Relaxed point defects in SSeCa2 (R-3m)

Each is one defect in a periodic cell, named by the atoms that it adds and removes. Nearby atoms may have rearranged, and its site needn't be the most stable one. Unless it was free, the lattice is the bulk crystal's, which may come from another functional.

Ca in place of one S atom (Ca25S11Se12, charge +3, atomic moments summing to 0.2 μB), loosely relaxed in r2SCAN+rVV10:
48
Lattice="-8.1854 2.3629 -6.6899 -2.0464 -8.2703 -6.6899 -10.2318 1.1815 6.6899" pbc="T T T"
Se -10.232 -3.543 -10.051
Ca -10.221 -5.902 -8.32
Ca -6.169 -5.896 -8.278
Ca -12.331 -2.444 -8.3
Ca -8.19 -2.397 -8.279
S -8.236 -4.756 -6.676
S -12.271 -4.737 -6.652
S -4.095 -4.726 -6.669
S -14.308 -1.174 -6.687
S -10.213 -1.203 -6.706
S -6.14 -1.186 -6.67
S -16.322 -4.741 -6.615
Ca -12.207 0.039 -5.154
Ca -8.203 -7.096 -5.077
Ca -10.245 -3.56 -5.076
Ca -6.247 -3.609 -5.111
Ca -14.294 -3.507 -5.064
Ca -4.173 -7.027 -5.003
Ca -18.333 -3.497 -4.979
Ca -8.169 -0.103 -5.003
Se -4.282 -2.475 -3.452
Se -12.253 -2.2 -3.435
Se -14.169 1.12 -3.435
Se -10.177 1.211 -3.395
Se -6.136 1.178 -3.361
Se -6.209 -5.933 -3.321
Se -8.242 -2.412 -3.321
Se -16.334 -2.343 -3.309
Se -14.253 -5.946 -3.182
Se -10.312 -5.955 -3.147
Ca -2.571 -1.486 -1.695
Ca -12.242 -4.149 -1.625
Ca -14.318 -1.179 -1.584
Ca -6.234 -1.19 -1.611
Ca -10.198 -1.097 -1.606
Ca -15.851 2.104 -1.625
Ca -12.187 2.349 -1.606
Ca -8.17 -4.717 -1.536
S -12.281 -0.003 0.031
S -8.19 0.009 0.037
S -4.101 0.023 -0.017
S -10.219 -3.496 0.074
Ca -10.233 1.178 1.539
Ca -8.136 -2.357 1.626
Ca -12.294 -2.356 1.657
Ca -14.326 1.161 1.656
Se -10.227 -1.103 3.509
Ca -10.258 1.165 5.087

Ca in place of one S atom (Ca25S11Se12, charge +1, atomic moments summing to 0.3 μB), relaxed in r2SCAN+rVV10:
48
Lattice="-8.1854 2.3629 -6.6899 -2.0464 -8.2703 -6.6899 -10.2318 1.1815 6.6899" pbc="T T T"
Se -10.224 -3.528 -10.032
Ca -10.217 -5.899 -8.327
Ca -6.15 -5.901 -8.272
Ca -12.321 -2.441 -8.305
Ca -8.183 -2.374 -8.27
S -8.229 -4.752 -6.669
S -12.271 -4.746 -6.654
S -4.141 -4.635 -6.657
S -10.265 -1.258 -6.691
S -6.081 -1.274 -6.655
S -14.322 -1.182 -6.684
S -16.289 -4.745 -6.642
Ca -8.204 -7.09 -5.06
Ca -4.085 -7.047 -5.117
Ca -10.24 -3.565 -5.059
Ca -6.221 -3.593 -5.088
Ca -18.414 -3.541 -5.067
Ca -12.227 0.028 -5.128
Ca -8.147 -0.018 -5.12
Ca -14.312 -3.531 -5.05
Se -4.235 -2.449 -3.403
Se -12.269 -2.229 -3.417
Se -14.204 1.12 -3.416
Se -10.187 1.206 -3.386
Se -6.173 -5.939 -3.341
Se -16.37 -2.363 -3.333
Se -8.228 -2.378 -3.342
Se -6.123 1.179 -3.345
Se -14.262 -5.949 -3.211
Se -10.284 -5.939 -3.195
Ca -8.17 -4.718 -1.569
Ca -12.295 -4.207 -1.573
Ca -2.497 -1.447 -1.613
Ca -14.328 -1.187 -1.598
Ca -6.225 -1.182 -1.617
Ca -10.201 -1.108 -1.622
Ca -15.929 2.081 -1.569
Ca -12.199 2.352 -1.622
S -10.203 -3.463 0.044
S -12.272 0.004 0.017
S -8.196 0.014 0.034
S -4.17 0.009 -0.004
Ca -8.168 -2.36 1.64
Ca -10.236 1.177 1.578
Ca -12.286 -2.343 1.656
Ca -14.31 1.161 1.659
Se -10.234 -1.109 3.475
Ca -10.204 1.196 5.203

Ca in place of one S atom (Ca25S11Se12, charge -1, atomic moments summing to 0.3 μB), loosely relaxed in r2SCAN+rVV10:
48
Lattice="-8.1854 2.3629 -6.6899 -2.0464 -8.2703 -6.6899 -10.2318 1.1815 6.6899" pbc="T T T"
Se -10.24 -3.563 -10.068
Ca -10.228 -5.906 -8.333
Ca -6.133 -5.925 -8.303
Ca -12.299 -2.399 -8.298
Ca -8.195 -2.346 -8.308
S -12.268 -4.751 -6.688
S -16.345 -4.743 -6.669
S -8.198 -4.735 -6.705
S -4.099 -4.727 -6.691
S -10.244 -1.229 -6.707
S -6.122 -1.207 -6.685
Ca -12.234 0.034 -5.171
Ca -8.229 -7.08 -5.098
Ca -10.24 -3.588 -5.102
Ca -6.176 -3.569 -5.104
Ca -14.293 -3.542 -5.092
Ca -4.344 -6.961 -4.951
Ca -8.187 -0.257 -4.985
Ca -18.187 -3.429 -4.92
Se -4.176 -2.419 -3.398
Se -12.245 -2.244 -3.43
Se -14.224 1.157 -3.413
Se -10.197 1.199 -3.406
Se -6.155 1.177 -3.374
Se -14.307 -5.913 -3.309
Se -10.28 -5.935 -3.265
Se -6.251 -5.887 -3.276
Se -8.222 -2.455 -3.286
Se -16.27 -2.31 -3.278
Ca -12.295 -4.415 -1.769
Ca -2.232 -1.313 -1.731
Ca -16.15 2.203 -1.726
Ca -14.281 -1.159 -1.58
Ca -6.17 -1.189 -1.608
Ca -10.224 -1.145 -1.591
Ca -12.245 2.35 -1.591
Ca -8.232 -4.753 -1.533
Ca -12.249 -6.994 -0.017
S -10.245 -3.54 0.014
S -6.141 -3.546 -0.004
S -12.266 0.005 0.015
S -8.198 0.011 -0.002
S -4.13 0.017 -0.027
Ca -12.273 -2.383 1.618
Ca -8.169 -2.34 1.603
Ca -14.333 1.189 1.618
Ca -10.237 1.169 1.642
Se -10.223 -1.187 3.353

Ca in place of one Se atom (Ca25S12Se11, charge +2), loosely relaxed in r2SCAN+rVV10:
48
Lattice="-8.1854 2.3629 -6.6899 -2.0464 -8.2703 -6.6899 -10.2318 1.1815 6.6899" pbc="T T T"
Se -10.198 -3.509 -10.077
Ca -10.177 -5.877 -8.36
Ca -6.137 -5.887 -8.312
Ca -12.256 -2.35 -8.322
Ca -8.164 -2.375 -8.313
S -12.255 -4.711 -6.751
S -16.297 -4.74 -6.662
S -8.17 -4.717 -6.717
S -10.186 -1.183 -6.7
S -4.187 -4.649 -6.59
S -6.118 -1.315 -6.583
Ca -4.092 -7.068 -5.066
Ca -8.17 -7.047 -5.118
Ca -10.194 -3.559 -5.112
Ca -18.368 -3.519 -5.098
Ca -14.273 -3.509 -5.114
Ca -12.253 0.015 -5.107
Ca -8.166 -0.014 -5.065
Ca -6.176 -3.571 -4.995
Se -14.103 -5.882 -3.355
Se -16.353 -2.357 -3.376
Se -12.251 -2.36 -3.377
Se -14.315 1.21 -3.376
Se -10.196 1.199 -3.384
Se -6.09 1.192 -3.387
Se -6.145 -5.908 -3.343
Se -8.189 -2.372 -3.342
Se -4.052 -2.345 -3.322
Ca -11.336 -6.567 -2.899
Ca -14.364 -1.206 -1.676
Ca -10.198 -1.193 -1.696
Ca -12.269 2.398 -1.702
Ca -8.151 -4.71 -1.605
Ca -6.114 -1.168 -1.637
Ca -2.055 -1.19 -1.573
Ca -12.427 -4.313 -1.328
Ca -16.086 2.015 -1.307
S -12.138 -7.016 -0.182
S -12.383 -0.057 -0.119
S -8.158 0.012 -0.057
S -10.204 -3.48 0.026
S -6.115 -3.526 -0.023
S -4.066 0.036 -0.012
Ca -10.382 1.097 1.097
Ca -8.134 -2.337 1.582
Ca -12.252 -2.301 1.68
Ca -14.257 1.167 1.688
Se -10.103 -1.015 3.341

Ca in place of one Se atom (Ca25S12Se11, charge +4), loosely relaxed in r2SCAN+rVV10:
48
Lattice="-8.1854 2.3629 -6.6899 -2.0464 -8.2703 -6.6899 -10.2318 1.1815 6.6899" pbc="T T T"
Se -10.2 -3.511 -10.078
Ca -10.178 -5.879 -8.358
Ca -6.15 -5.871 -8.322
Ca -8.157 -2.391 -8.327
Ca -12.247 -2.349 -8.332
S -16.327 -4.719 -6.712
S -12.21 -4.729 -6.681
S -8.205 -4.738 -6.668
S -14.223 -1.122 -6.657
S -10.167 -1.114 -6.744
S -4.239 -4.646 -6.563
S -6.141 -1.354 -6.562
Ca -8.003 -7.146 -5.26
Ca -10.188 -3.362 -5.256
Ca -18.367 -3.517 -5.098
Ca -14.264 -3.513 -5.113
Ca -12.218 0.034 -5.079
Ca -4.099 -7.059 -5.035
Ca -6.199 -3.581 -4.968
Ca -8.159 -0.023 -5.037
Se -14.068 -5.881 -3.378
Se -16.351 -2.357 -3.394
Se -12.209 -2.439 -3.376
Se -10.19 1.201 -3.364
Se -6.089 1.19 -3.389
Se -14.353 1.28 -3.375
Se -6.223 -5.916 -3.319
Se -8.234 -2.435 -3.317
Se -4.064 -2.35 -3.326
Ca -11.444 -6.613 -2.854
Ca -14.391 -1.221 -1.683
Ca -10.209 -1.197 -1.69
Ca -12.276 2.389 -1.689
Ca -6.108 -1.161 -1.644
Ca -2.066 -1.196 -1.614
Ca -7.99 -4.617 -1.436
Ca -12.501 -4.296 -1.265
Ca -16.105 1.949 -1.263
S -12.083 -6.983 -0.269
S -12.427 -0.086 -0.148
S -3.997 0.019 -0.055
S -10.2 -3.516 -0.025
S -8.153 0.054 0.008
Ca -10.46 1.046 1.058
Ca -8.127 -2.329 1.583
Ca -12.282 -2.314 1.677
Ca -14.284 1.146 1.677
Se -10.082 -0.976 3.313

Ca in place of one Se atom (Ca25S12Se11, charge +3, atomic moments summing to 0.2 μB), relaxed in r2SCAN+rVV10:
48
Lattice="-8.1854 2.3629 -6.6899 -2.0464 -8.2703 -6.6899 -10.2318 1.1815 6.6899" pbc="T T T"
Se -10.196 -3.508 -10.08
Ca -10.174 -5.877 -8.365
Ca -6.145 -5.878 -8.316
Ca -12.248 -2.352 -8.327
Ca -8.16 -2.387 -8.316
S -16.312 -4.727 -6.69
S -12.232 -4.719 -6.721
S -8.182 -4.726 -6.696
S -10.176 -1.166 -6.711
S -4.209 -4.645 -6.577
S -6.125 -1.326 -6.576
Ca -8.113 -7.082 -5.163
Ca -10.187 -3.489 -5.162
Ca -4.098 -7.062 -5.051
Ca -18.362 -3.515 -5.092
Ca -14.271 -3.509 -5.116
Ca -12.238 0.022 -5.1
Ca -8.163 -0.022 -5.051
Ca -6.183 -3.572 -4.985
Se -14.095 -5.881 -3.364
Se -16.35 -2.353 -3.383
Se -12.233 -2.388 -3.379
Se -14.322 1.231 -3.379
Se -10.191 1.201 -3.379
Se -6.087 1.19 -3.392
Se -6.172 -5.909 -3.332
Se -8.201 -2.394 -3.333
Se -4.057 -2.345 -3.323
Ca -11.44 -6.608 -2.847
Ca -14.372 -1.211 -1.679
Ca -10.198 -1.191 -1.697
Ca -12.266 2.394 -1.697
Ca -6.113 -1.163 -1.638
Ca -2.075 -1.202 -1.576
Ca -8.089 -4.672 -1.548
Ca -12.46 -4.289 -1.299
Ca -16.08 1.983 -1.299
S -12.107 -6.994 -0.221
S -12.393 -0.069 -0.133
S -10.202 -3.497 -0.001
S -6.087 -3.516 -0.01
S -8.154 0.032 -0.032
S -4.048 0.037 -0.022
Ca -10.408 1.077 1.077
Ca -8.127 -2.337 1.574
Ca -12.267 -2.305 1.678
Ca -14.266 1.158 1.678
Se -10.092 -1 3.327

Ca in place of one Se atom (Ca25S12Se11, charge +1, atomic moments summing to 0.3 μB), relaxed in r2SCAN+rVV10:
48
Lattice="-8.1854 2.3629 -6.6899 -2.0464 -8.2703 -6.6899 -10.2318 1.1815 6.6899" pbc="T T T"
Se -10.198 -3.506 -10.082
Ca -10.178 -5.88 -8.365
Ca -6.127 -5.89 -8.315
Ca -12.269 -2.352 -8.328
Ca -8.163 -2.363 -8.315
S -12.267 -4.7 -6.787
S -8.157 -4.711 -6.734
S -10.199 -1.184 -6.708
S -16.254 -4.76 -6.621
S -4.166 -4.65 -6.593
S -6.107 -1.288 -6.591
Ca -4.097 -7.073 -5.075
Ca -8.214 -7.048 -5.125
Ca -10.206 -3.59 -5.12
Ca -18.367 -3.518 -5.134
Ca -14.263 -3.518 -5.108
Ca -12.258 0.01 -5.105
Ca -8.172 -0.015 -5.074
Ca -6.172 -3.568 -5.007
Se -6.163 -5.911 -3.351
Se -16.35 -2.353 -3.378
Se -12.245 -2.372 -3.363
Se -8.196 -2.386 -3.353
Se -14.314 1.213 -3.362
Se -10.202 1.196 -3.386
Se -6.085 1.188 -3.394
Se -14.12 -5.879 -3.336
Se -4.049 -2.341 -3.328
Ca -11.349 -6.552 -2.918
Ca -14.355 -1.202 -1.669
Ca -10.195 -1.189 -1.689
Ca -12.262 2.394 -1.688
Ca -8.205 -4.739 -1.586
Ca -6.123 -1.181 -1.64
Ca -2.05 -1.186 -1.572
Ca -12.376 -4.349 -1.308
Ca -16.093 2.084 -1.308
S -12.188 -7.04 -0.135
S -12.362 -0.053 -0.12
S -8.155 -0.012 -0.104
S -6.118 -3.534 -0.014
S -4.076 0.026 -0.018
S -10.2 -3.43 0.072
Ca -10.343 1.111 1.122
Ca -8.13 -2.324 1.583
Ca -12.24 -2.291 1.675
Ca -14.24 1.174 1.675
Se -10.103 -1.022 3.356

Ca in place of one Se atom (Ca25S12Se11, charge -1, atomic moments summing to 0.3 μB), loosely relaxed in r2SCAN+rVV10:
48
Lattice="-8.1854 2.3629 -6.6899 -2.0464 -8.2703 -6.6899 -10.2318 1.1815 6.6899" pbc="T T T"
Se -10.188 -3.518 -10.08
Ca -10.179 -5.881 -8.34
Ca -6.13 -5.888 -8.309
Ca -12.257 -2.351 -8.337
Ca -8.163 -2.366 -8.309
S -12.271 -4.687 -6.805
S -8.16 -4.713 -6.707
S -10.203 -1.216 -6.686
S -16.262 -4.759 -6.612
S -4.143 -4.663 -6.615
S -6.106 -1.258 -6.615
Ca -18.368 -3.518 -5.156
Ca -8.243 -7.066 -5.061
Ca -4.086 -7.07 -5.085
Ca -10.239 -3.614 -5.063
Ca -14.255 -3.523 -5.101
Ca -12.271 0.002 -5.114
Ca -8.165 -0.009 -5.083
Ca -6.15 -3.554 -5.033
Se -6.149 -5.904 -3.352
Se -16.354 -2.357 -3.371
Se -8.189 -2.383 -3.354
Se -12.27 -2.311 -3.378
Se -14.275 1.156 -3.377
Se -10.196 1.2 -3.387
Se -6.09 1.201 -3.391
Se -14.137 -5.896 -3.325
Se -4.052 -2.342 -3.33
Ca -11.294 -6.521 -2.899
Ca -14.326 -1.184 -1.652
Ca -10.212 -1.192 -1.674
Ca -12.276 2.381 -1.676
Ca -8.244 -4.766 -1.608
Ca -6.12 -1.173 -1.647
Ca -2.069 -1.198 -1.555
Ca -12.362 -4.355 -1.395
Ca -16.091 2.105 -1.394
S -12.193 -7.043 -0.136
S -6.135 -3.545 -0.052
S -12.335 -0.037 -0.08
S -8.147 -0.015 -0.111
S -4.107 0.039 0.002
S -10.203 -3.439 0.076
Ca -10.307 1.142 1.176
Ca -8.131 -2.319 1.587
Ca -12.244 -2.302 1.664
Ca -14.252 1.175 1.665
Se -10.123 -1.026 3.364

One Ca vacancy (Ca49S25Se25, charge -2), relaxed in r2SCAN+rVV10:
99
Lattice="-10.2318 -5.9073 6.6899 0 11.8147 6.6899 -10.2318 5.9073 -6.6899" pbc="T T T"
Se -12.322 4.7 -3.393
Se -8.147 4.699 -3.393
Se -10.236 8.316 -3.393
Ca -16.369 2.363 -1.617
Ca -12.23 2.429 -1.617
Ca -8.237 2.427 -1.617
Ca -4.099 2.362 -1.616
Ca -14.243 5.915 -1.616
Ca -6.225 5.916 -1.617
Ca -12.248 9.374 -1.616
Ca -8.22 9.372 -1.617
Ca -10.235 12.99 -1.616
S -14.331 3.54 -0.009
S -6.137 3.542 -0.011
S -2.058 3.545 -0.011
S -10.233 10.635 -0.011
S -8.19 14.166 -0.011
S -10.232 3.43 0.074
S -12.377 7.144 0.074
S -8.09 7.143 0.075
Ca -12.237 4.748 1.532
Ca -8.229 4.748 1.534
Ca -10.233 8.22 1.534
Ca -14.322 1.186 1.608
Ca -10.234 1.168 1.625
Ca -6.145 1.187 1.608
Ca -16.365 4.725 1.608
Ca -4.103 4.723 1.609
Ca -14.337 8.274 1.625
Ca -6.13 8.274 1.625
Ca -12.275 11.806 1.608
Ca -8.192 11.806 1.609
Ca -18.449 1.162 1.667
Ca -2.019 1.161 1.664
Ca -10.235 15.393 1.664
Se -14.325 -1.176 3.348
Se -6.142 -1.174 3.346
Se -16.361 2.368 3.334
Se -4.104 2.366 3.334
Se -18.412 5.902 3.348
Se -10.234 5.905 3.349
Se -2.056 5.903 3.346
Se -14.319 12.989 3.346
Se -10.234 12.984 3.334
Se -6.147 12.989 3.346
Se -10.233 -1.2 3.351
Se -12.288 2.37 3.351
Se -8.18 2.369 3.351
Se -14.322 5.895 3.351
Se -6.145 5.895 3.351
Se -16.387 9.459 3.351
Se -12.27 9.452 3.351
Se -8.197 9.452 3.351
Se -4.08 9.458 3.352
Ca -10.234 -3.546 5.089
Ca -12.284 0.002 5.074
Ca -8.183 0.002 5.074
Ca -14.332 3.539 5.078
Ca -10.234 3.539 5.066
Ca -6.135 3.54 5.076
Ca -16.372 7.081 5.074
Ca -12.282 7.088 5.066
Ca -8.185 7.088 5.065
Ca -4.096 7.08 5.073
Ca -18.42 10.631 5.089
Ca -14.321 10.633 5.073
Ca -10.233 10.637 5.076
Ca -6.147 10.634 5.073
Ca -2.048 10.631 5.091
S -8.179 -2.363 6.678
S -14.311 1.178 6.691
S -10.233 1.187 6.686
S -6.157 1.179 6.69
S -16.367 4.738 6.692
S -12.277 4.726 6.692
S -8.19 4.725 6.691
S -4.103 4.738 6.692
S -14.32 8.265 6.686
S -10.234 8.265 6.691
S -6.146 8.265 6.685
S -2.048 8.258 6.678
S -16.367 11.819 6.678
S -12.288 11.799 6.69
S -8.179 11.799 6.692
S -4.102 11.818 6.678
Ca -10.234 -1.19 8.304
Ca -12.278 2.354 8.304
Ca -8.189 2.354 8.304
Ca -14.332 5.911 8.304
Ca -10.233 5.906 8.301
Ca -6.136 5.912 8.304
Ca -16.379 9.453 8.304
Ca -12.287 9.453 8.304
Ca -8.179 9.451 8.304
Ca -4.088 9.454 8.304
Se -10.234 3.548 10.035
Se -12.275 7.083 10.035
Se -8.193 7.083 10.036
S -10.232 5.906 13.362
